Relaxed structures: Fm-3m NaF(100) on P4/nmm BaHI(001)

2 cells of NaF(100) on 1 of BaHI(001), with [010] along [100]; the film is strained by +3.7% and +3.7% in the plane and −1.1% along its normal. The learned potential PET-MAD placed the film on the substrate, for up to three pairs of terminations. DFT then relaxed up to 6 Å on each side of the interface, with the rest of the substrate held and the rest of the film rigid, and the same atoms of each slab alone.

The interface (6 Ba, 16 F, 6 H, 6 I and 16 Na atoms), relaxed in r2SCAN+rVV10:
50
Lattice="4.7147 0 0 0 4.7147 0 0 0 53.76" pbc="T T F"
I 2.357 0 7.076
Ba 0 2.358 8.487
H 2.351 2.355 9.787
H 0 4.714 9.786
Ba 2.353 0.002 11.111
I 0 2.357 12.38
I 2.357 0 14.822
Ba 0 2.357 16.119
H 0 0 17.451
H 2.357 2.357 17.451
Ba 2.357 0 18.783
I 0 2.357 20.08
I 2.357 0 22.522
Ba 4.712 2.355 23.795
H 2.352 2.357 25.11
H 4.714 4.709 25.11
Ba 2.358 0.001 26.405
I 4.706 2.348 27.737
F 2.765 0.412 30.778
Na 0.413 0.433 30.861
F 0.437 2.799 30.947
Na 2.784 2.775 30.86
F 0.415 0.428 33.125
Na 2.773 0.42 33.092
Na 0.422 2.783 33.147
F 2.781 2.778 33.126
Na 0.418 0.424 35.382
F 2.776 0.422 35.38
F 0.42 2.781 35.4
Na 2.778 2.779 35.383
F 0.42 0.423 37.648
Na 2.778 0.423 37.648
Na 0.42 2.78 37.648
F 2.778 2.78 37.648
Na 0.42 0.423 39.894
F 2.778 0.423 39.894
F 0.42 2.78 39.894
Na 2.778 2.78 39.894
F 0.42 0.423 42.141
Na 2.778 0.423 42.141
Na 0.42 2.78 42.141
F 2.778 2.78 42.141
Na 0.427 0.427 44.408
F 2.782 0.426 44.405
F 0.425 2.783 44.405
Na 2.784 2.784 44.408
F 0.421 0.422 46.687
Na 2.777 0.422 46.657
Na 0.42 2.78 46.657
F 2.778 2.78 46.687

The strained slab of Fm-3m NaF(100) alone (16 F and 16 Na atoms), relaxed in r2SCAN+rVV10:
32
Lattice="4.7147 0 0 0 4.7147 0 0 0 30.24" pbc="T T F"
Na 0.418 0.423 7.228
F 2.775 0.424 7.201
F 0.417 2.78 7.194
Na 2.772 2.779 7.228
F 0.419 0.423 9.482
Na 2.776 0.423 9.477
Na 0.418 2.779 9.48
F 2.775 2.781 9.481
Na 0.421 0.425 11.744
F 2.778 0.426 11.744
F 0.42 2.782 11.744
Na 2.776 2.782 11.744
F 0.422 0.423 14.007
Na 2.78 0.423 14.007
Na 0.422 2.78 14.007
F 2.78 2.78 14.007
Na 0.422 0.423 16.253
F 2.78 0.423 16.253
F 0.422 2.78 16.253
Na 2.78 2.78 16.253
F 0.422 0.423 18.5
Na 2.78 0.423 18.5
Na 0.422 2.78 18.5
F 2.78 2.78 18.5
Na 0.429 0.427 20.767
F 2.784 0.426 20.764
F 0.427 2.783 20.764
Na 2.786 2.784 20.767
F 0.423 0.422 23.046
Na 2.779 0.422 23.016
Na 0.422 2.78 23.016
F 2.78 2.78 23.046
